Relaxed structures from a DFT study of P substituting for Al at the Σ5 (310)[001] symmetric tilt grain boundary in L12 Al3Sc

They can include metastable forms and reference structures, such as a clean host or a free molecule. Learned potentials proposed many of the starting structures, and made any amorphous part.

A slab (Al131PSc44), relaxed in r2SCAN with the first 24 atoms held:
176
Lattice="8.1732 0 0 4.0866 12.923 0 0 0 42.1" pbc="T T F"
Al 3.065 2.261 19.645
Al 7.152 2.261 19.645
Al 3.065 8.894 19.55
Al 7.152 8.894 19.55
Sc 5.108 10.706 20.662
Sc 9.195 10.706 20.662
Al 7.152 12.741 20.888
Al 11.238 12.741 20.888
Sc 5.108 3.992 20.997
Sc 9.195 3.992 20.997
Al 3.065 6.126 21.046
Al 7.152 6.126 21.046
Al 3.065 8.679 22.084
Al 7.152 8.679 22.084
Al 3.065 2.187 22.296
Al 7.152 2.187 22.296
Al 5.108 6.667 22.637
Al 9.195 6.667 22.637
Al 1.022 0.276 22.675
Al 5.108 0.276 22.675
Al 3.065 4.716 23.289
Al 7.152 4.716 23.289
Sc 7.152 11.261 23.374
Sc 11.238 11.261 23.374
Al 5.109 6.746 6.551
Sc 3.248 9.019 6.68
Sc 6.971 9.019 6.681
Al 5.109 4.292 7.52
Al 5.11 10.968 7.545
Al 9.194 4.306 7.575
Al 9.197 10.699 7.576
Al 7.21 12.466 8.049
Al 11.182 12.467 8.048
Al 3.001 6.314 8.119
Al 7.219 6.313 8.118
Sc 1.022 1.589 8.609
Sc 5.11 1.651 8.637
Al 9.192 8.166 8.634
Al 5.107 8.27 8.808
Al 3.07 3.633 9.297
Al 7.144 3.634 9.301
Al 7.148 10.038 9.414
Al 11.246 10.037 9.414
Al 9.195 11.984 10.045
Sc 5.109 5.611 10.133
Sc 9.196 5.614 10.143
Al 5.109 11.97 10.068
Al 3.068 1.007 10.613
Al 7.149 1.006 10.613
Al 3.065 7.514 10.72
Al 7.154 7.516 10.72
Al 1.022 2.966 11.284
Al 5.111 2.968 11.298
Sc 9.196 9.407 11.431
Sc 5.109 9.415 11.481
Al 3.072 4.888 12.008
Al 7.146 4.888 12.007
Al 7.158 11.37 11.99
Al 11.233 11.37 11.991
Sc 1.022 0.384 12.595
Sc 5.109 0.382 12.604
Al 5.109 6.838 12.706
Al 9.197 6.843 12.705
Al 3.067 2.325 13.259
Al 7.15 2.325 13.258
Al 3.06 8.783 13.357
Al 7.156 8.783 13.357
Sc 5.109 4.257 13.967
Sc 9.196 4.257 13.962
Al 5.11 10.738 13.978
Al 9.196 10.733 13.963
Al 3.065 6.197 14.623
Al 7.153 6.198 14.623
Al 7.152 12.668 14.571
Al 11.239 12.668 14.572
Al 1.022 1.682 15.209
Al 5.108 1.681 15.211
Sc 5.109 8.143 15.29
Sc 9.196 8.145 15.29
Al 3.065 3.628 15.897
Al 7.153 3.627 15.897
Al 7.153 10.088 15.926
Al 11.239 10.088 15.926
Sc 5.108 12.04 16.53
Sc 9.195 12.039 16.529
Al 5.109 5.566 16.61
Al 9.196 5.565 16.608
Al 3.065 1.031 17.149
Al 7.151 1.03 17.149
Al 3.066 7.459 17.228
Al 7.151 7.459 17.229
Sc 1.022 2.965 17.764
Sc 5.109 2.965 17.764
Al 5.109 9.493 17.877
Al 9.195 9.494 17.876
Al 7.153 11.412 18.506
Al 11.238 11.412 18.507
Al 3.066 4.865 18.622
Al 7.152 4.865 18.622
Al 1.021 0.452 19.175
Al 5.108 0.452 19.176
Sc 5.109 6.91 19.231
Sc 9.195 6.909 19.227
Al 1.021 2.923 23.929
Al 5.107 2.92 23.929
Al 5.109 9.308 23.864
Al 9.196 9.308 23.863
Sc 3.064 7.355 24.646
Sc 7.152 7.354 24.646
Al 3.064 0.915 24.685
Al 7.152 0.915 24.685
Al 5.108 5.431 25.285
Al 9.195 5.429 25.284
Al 5.109 11.906 25.279
Al 9.196 11.904 25.28
Al 7.154 9.946 25.921
Al 11.238 9.947 25.921
Sc 3.066 3.516 25.957
Sc 7.149 3.516 25.956
Al 1.022 1.565 26.583
Al 5.108 1.564 26.583
Al 5.109 8.016 26.578
Al 9.195 8.012 26.577
Al 3.064 6.081 27.249
Al 7.151 6.08 27.249
Sc 7.152 12.542 27.221
Sc 11.239 12.541 27.221
Al 5.108 4.145 27.9
Al 9.194 4.141 27.893
Al 5.108 10.599 27.87
Al 9.195 10.6 27.87
Al 3.066 2.207 28.54
Al 7.15 2.207 28.54
Sc 3.063 8.659 28.54
Sc 7.155 8.659 28.539
Al 1.022 0.279 29.168
Al 5.109 0.279 29.171
Al 5.108 6.728 29.18
Al 9.195 6.716 29.176
Al 7.146 11.259 29.813
Al 11.246 11.26 29.814
Sc 3.068 4.783 29.854
Sc 7.149 4.784 29.855
Al 5.109 2.848 30.495
Al 1.023 2.855 30.483
Al 5.109 9.309 30.465
Al 9.195 9.311 30.462
Sc 3.062 0.919 31.12
Sc 7.156 0.919 31.121
Al 3.041 7.371 31.196
Al 7.177 7.372 31.195
Al 9.196 11.909 31.746
Al 5.109 5.412 31.819
Al 9.196 5.413 31.793
Al 5.11 11.909 31.751
Sc 7.168 9.97 32.362
Sc 11.225 9.97 32.362
Al 3.052 3.48 32.487
Al 7.165 3.48 32.487
Al 5.109 8.061 33.042
Al 1.023 1.486 33.117
Al 5.109 1.508 33.119
Al 9.195 8.03 33.217
Sc 3.135 6.08 33.797
Sc 7.081 6.08 33.798
Al 7.159 12.461 33.855
Al 11.235 12.46 33.857
Al 5.112 10.709 34.244
Al 5.108 4.048 34.292
Al 9.196 10.718 34.251
Al 9.196 4.17 34.363
Sc 3.044 2.174 35.087
Sc 7.174 2.174 35.086
P 9.195 6.506 35.172
Al 1.022 0.188 35.589
Al 5.108 0.215 35.595

A slab (Al131PSc44), relaxed in r2SCAN with the first 24 atoms held:
176
Lattice="8.1732 0 0 4.0866 12.923 0 0 0 42.1" pbc="T T F"
Al 3.065 2.261 19.645
Al 7.152 2.261 19.645
Al 3.065 8.894 19.55
Al 7.152 8.894 19.55
Sc 5.108 10.706 20.662
Sc 9.195 10.706 20.662
Al 7.152 12.741 20.888
Al 11.238 12.741 20.888
Sc 5.108 3.992 20.997
Sc 9.195 3.992 20.997
Al 3.065 6.126 21.046
Al 7.152 6.126 21.046
Al 3.065 8.679 22.084
Al 7.152 8.679 22.084
Al 3.065 2.187 22.296
Al 7.152 2.187 22.296
Al 5.108 6.667 22.637
Al 9.195 6.667 22.637
Al 1.022 0.276 22.675
Al 5.108 0.276 22.675
Al 3.065 4.716 23.289
Al 7.152 4.716 23.289
Sc 7.152 11.261 23.374
Sc 11.238 11.261 23.374
Al 5.108 6.748 6.493
Al 9.194 6.748 6.496
Sc 3.064 8.951 6.646
Sc 7.151 8.951 6.646
Al 5.104 4.3 7.476
Al 9.191 4.299 7.476
Al 5.11 10.804 7.562
Al 9.196 10.806 7.56
Al 7.152 12.476 8.047
Al 11.239 12.476 8.048
Al 3.066 6.315 8.169
Al 7.152 6.315 8.169
Sc 1.024 1.637 8.607
Sc 5.111 1.637 8.607
Al 5.105 8.255 8.774
Al 9.191 8.256 8.775
Al 3.063 3.639 9.277
Al 7.15 3.639 9.277
Al 7.152 10.035 9.412
Al 11.239 10.035 9.412
Al 5.109 11.98 10.047
Al 9.195 11.98 10.046
Sc 5.108 5.61 10.135
Sc 9.195 5.611 10.134
Al 3.065 1.011 10.6
Al 7.152 1.011 10.6
Al 3.066 7.518 10.752
Al 7.153 7.518 10.752
Al 1.024 2.968 11.285
Al 5.111 2.967 11.285
Sc 5.109 9.419 11.467
Sc 9.196 9.419 11.467
Al 3.066 4.884 12.008
Al 7.152 4.884 12.008
Al 7.152 11.373 11.991
Al 11.239 11.373 11.991
Sc 1.023 0.381 12.596
Sc 5.109 0.381 12.596
Al 5.109 6.837 12.707
Al 9.196 6.837 12.707
Al 3.066 2.323 13.254
Al 7.152 2.323 13.254
Al 3.064 8.786 13.364
Al 7.151 8.786 13.364
Sc 5.109 4.252 13.965
Sc 9.196 4.252 13.965
Al 5.11 10.738 13.974
Al 9.196 10.738 13.974
Al 3.066 6.195 14.622
Al 7.153 6.195 14.622
Al 7.153 12.669 14.57
Al 11.239 12.669 14.57
Al 1.022 1.679 15.208
Al 5.109 1.679 15.208
Sc 5.109 8.144 15.291
Sc 9.196 8.144 15.291
Al 3.066 3.626 15.897
Al 7.152 3.626 15.897
Al 7.152 10.088 15.929
Al 11.239 10.088 15.928
Sc 5.109 12.04 16.53
Sc 9.196 12.04 16.53
Al 5.109 5.563 16.607
Al 9.195 5.563 16.607
Al 3.065 1.03 17.149
Al 7.152 1.03 17.149
Al 3.065 7.458 17.227
Al 7.152 7.458 17.227
Sc 1.022 2.963 17.763
Sc 5.109 2.964 17.763
Al 5.109 9.493 17.878
Al 9.195 9.493 17.878
Al 7.153 11.412 18.508
Al 11.239 11.412 18.508
Al 3.066 4.864 18.62
Al 7.152 4.863 18.62
Al 1.022 0.451 19.176
Al 5.108 0.452 19.175
Sc 5.109 6.907 19.224
Sc 9.195 6.907 19.225
Al 1.021 2.921 23.93
Al 5.107 2.92 23.931
Al 5.109 9.311 23.857
Al 9.196 9.309 23.861
Sc 3.067 7.359 24.637
Sc 7.149 7.359 24.638
Al 3.062 0.917 24.69
Al 7.154 0.917 24.69
Al 5.108 5.429 25.274
Al 9.195 5.43 25.282
Al 5.109 11.912 25.284
Al 9.196 11.915 25.284
Al 7.158 9.955 25.921
Al 11.233 9.955 25.92
Sc 3.069 3.513 25.957
Sc 7.146 3.513 25.958
Al 1.021 1.563 26.595
Al 5.108 1.559 26.595
Al 5.109 8.02 26.571
Al 9.196 8.015 26.556
Al 3.059 6.082 27.224
Al 7.157 6.081 27.225
Sc 7.149 12.544 27.237
Sc 11.243 12.544 27.236
Al 9.194 4.135 27.884
Al 5.108 4.151 27.898
Al 5.109 10.612 27.895
Al 9.195 10.612 27.896
Sc 3.066 8.668 28.507
Sc 7.152 8.669 28.507
Al 3.065 2.203 28.557
Al 7.153 2.203 28.557
Al 9.195 6.718 29.121
Al 1.023 0.27 29.204
Al 5.11 0.27 29.205
Al 5.108 6.743 29.197
Sc 3.066 4.786 29.822
Sc 7.151 4.786 29.822
Al 7.148 11.249 29.856
Al 11.244 11.249 29.856
Al 9.196 9.334 30.413
Al 1.023 2.871 30.517
Al 5.109 2.876 30.515
Al 5.108 9.328 30.477
Al 3.09 7.37 31.082
Al 7.125 7.371 31.082
Sc 3.069 0.935 31.152
Sc 7.15 0.935 31.152
Al 9.196 5.454 31.747
Al 5.109 5.47 31.843
Al 5.11 11.882 31.795
Al 9.196 11.91 31.819
Al 3.082 3.575 32.49
Al 7.133 3.575 32.49
Sc 7.272 9.873 32.482
Sc 11.119 9.87 32.484
Al 5.108 8.047 32.988
Al 1.023 1.582 33.122
Al 5.109 1.619 33.138
Sc 2.85 6.376 33.757
Sc 7.366 6.38 33.758
P 9.194 8.477 33.883
Al 7.156 12.505 33.876
Al 11.236 12.504 33.878
Al 9.193 4.201 34.25
Al 5.107 4.295 34.34
Al 5.112 10.747 34.269
Al 9.195 10.803 34.468
Sc 3.055 2.279 35.077
Sc 7.163 2.279 35.076
Al 1.022 0.278 35.59
Al 5.107 0.32 35.638

A slab (Al131PSc44), relaxed in r2SCAN with the first 24 atoms held:
176
Lattice="8.1732 0 0 4.0866 12.923 0 0 0 42.1" pbc="T T F"
Al 3.065 2.261 19.645
Al 7.152 2.261 19.645
Al 3.065 8.894 19.55
Al 7.152 8.894 19.55
Sc 5.108 10.706 20.662
Sc 9.195 10.706 20.662
Al 7.152 12.741 20.888
Al 11.238 12.741 20.888
Sc 5.108 3.992 20.997
Sc 9.195 3.992 20.997
Al 3.065 6.126 21.046
Al 7.152 6.126 21.046
Al 3.065 8.679 22.084
Al 7.152 8.679 22.084
Al 3.065 2.187 22.296
Al 7.152 2.187 22.296
Al 5.108 6.667 22.637
Al 9.195 6.667 22.637
Al 1.022 0.276 22.675
Al 5.108 0.276 22.675
Al 3.065 4.716 23.289
Al 7.152 4.716 23.289
Sc 7.152 11.261 23.374
Sc 11.238 11.261 23.374
P 9.197 10.743 6.239
Al 5.111 6.808 6.505
Al 9.197 6.729 6.56
Sc 2.934 9.106 6.67
Sc 7.288 9.103 6.67
Al 9.196 4.238 7.496
Al 5.111 4.326 7.486
Al 7.69 12.12 7.632
Al 10.703 12.12 7.634
Al 5.11 11.073 7.66
Al 3.077 6.346 8.193
Al 7.146 6.345 8.193
Sc 1.024 1.46 8.531
Sc 5.107 1.619 8.621
Al 5.109 8.334 8.755
Al 9.195 8.26 8.836
Al 3.052 3.604 9.272
Al 7.163 3.605 9.272
Al 7.19 10.056 9.44
Al 11.208 10.057 9.441
Al 9.196 11.953 10.01
Sc 5.11 5.62 10.124
Sc 9.197 5.611 10.125
Al 5.108 12.001 10.13
Al 3.064 1.024 10.606
Al 7.154 1.024 10.604
Al 3.069 7.532 10.743
Al 7.153 7.532 10.743
Al 1.023 2.962 11.272
Al 5.111 2.974 11.286
Sc 5.111 9.432 11.458
Sc 9.197 9.422 11.477
Al 3.064 4.884 12.001
Al 7.156 4.883 12.001
Al 7.156 11.38 11.994
Al 11.237 11.379 11.995
Sc 1.023 0.396 12.632
Sc 5.11 0.386 12.596
Al 5.112 6.85 12.701
Al 9.198 6.836 12.706
Al 3.068 2.33 13.237
Al 7.151 2.33 13.238
Al 3.07 8.792 13.364
Al 7.147 8.792 13.364
Sc 5.109 4.263 13.958
Sc 9.196 4.258 13.968
Al 5.11 10.737 13.984
Al 9.197 10.737 13.981
Al 3.066 6.198 14.623
Al 7.153 6.198 14.622
Al 7.153 12.675 14.573
Al 11.239 12.675 14.573
Al 1.022 1.686 15.208
Al 5.11 1.684 15.201
Sc 5.11 8.143 15.298
Sc 9.196 8.144 15.291
Al 3.066 3.634 15.897
Al 7.152 3.633 15.896
Al 7.152 10.089 15.934
Al 11.241 10.089 15.934
Sc 5.11 12.044 16.532
Sc 9.196 12.044 16.527
Al 5.108 5.567 16.608
Al 9.195 5.567 16.609
Al 3.066 1.034 17.151
Al 7.151 1.034 17.151
Al 3.065 7.459 17.229
Al 7.153 7.459 17.23
Sc 1.022 2.966 17.762
Sc 5.109 2.966 17.762
Al 5.109 9.496 17.879
Al 9.195 9.496 17.878
Al 7.153 11.413 18.508
Al 11.239 11.413 18.508
Al 3.066 4.866 18.62
Al 7.152 4.866 18.62
Al 1.022 0.453 19.177
Al 5.109 0.454 19.176
Sc 5.109 6.911 19.227
Sc 9.195 6.911 19.227
Al 1.021 2.923 23.929
Al 5.107 2.923 23.929
Al 5.109 9.308 23.864
Al 9.196 9.308 23.864
Sc 3.065 7.354 24.644
Sc 7.151 7.354 24.644
Al 3.063 0.916 24.686
Al 7.151 0.916 24.686
Al 5.107 5.43 25.287
Al 9.194 5.429 25.287
Al 5.109 11.904 25.281
Al 9.195 11.904 25.281
Al 7.152 9.946 25.919
Al 11.238 9.945 25.919
Sc 3.063 3.516 25.958
Sc 7.15 3.516 25.958
Al 1.02 1.565 26.587
Al 5.107 1.565 26.586
Al 5.108 8.012 26.576
Al 9.195 8.012 26.575
Al 3.063 6.079 27.248
Al 7.15 6.079 27.248
Sc 7.152 12.541 27.221
Sc 11.238 12.541 27.221
Al 5.107 4.146 27.903
Al 9.193 4.146 27.904
Al 5.107 10.597 27.869
Al 9.194 10.597 27.869
Al 3.064 2.208 28.544
Al 7.15 2.208 28.544
Sc 3.065 8.655 28.533
Sc 7.151 8.655 28.533
Al 1.022 0.277 29.169
Al 5.109 0.277 29.169
Al 5.107 6.727 29.18
Al 9.194 6.727 29.18
Al 7.152 11.25 29.812
Al 11.238 11.25 29.812
Sc 3.064 4.791 29.866
Sc 7.151 4.791 29.866
Al 1.022 2.849 30.499
Al 5.108 2.849 30.499
Al 5.108 9.301 30.47
Al 9.194 9.301 30.47
Sc 3.065 0.907 31.114
Sc 7.151 0.907 31.114
Al 3.064 7.376 31.181
Al 7.151 7.376 31.181
Al 5.108 11.906 31.743
Al 9.195 11.907 31.743
Al 5.108 5.422 31.834
Al 9.195 5.422 31.834
Sc 7.152 9.973 32.369
Sc 11.239 9.973 32.369
Al 3.064 3.471 32.478
Al 7.15 3.471 32.478
Al 1.022 1.52 33.117
Al 5.108 1.52 33.117
Al 5.107 8.034 33.09
Al 9.193 8.034 33.09
Sc 3.064 6.075 33.779
Sc 7.151 6.075 33.779
Al 7.151 12.476 33.857
Al 11.238 12.476 33.857
Al 5.108 4.102 34.297
Al 9.194 4.102 34.297
Al 5.11 10.725 34.255
Al 9.197 10.725 34.255
Sc 3.064 2.188 35.085
Sc 7.151 2.188 35.085
Al 1.019 0.212 35.593
Al 5.106 0.212 35.593
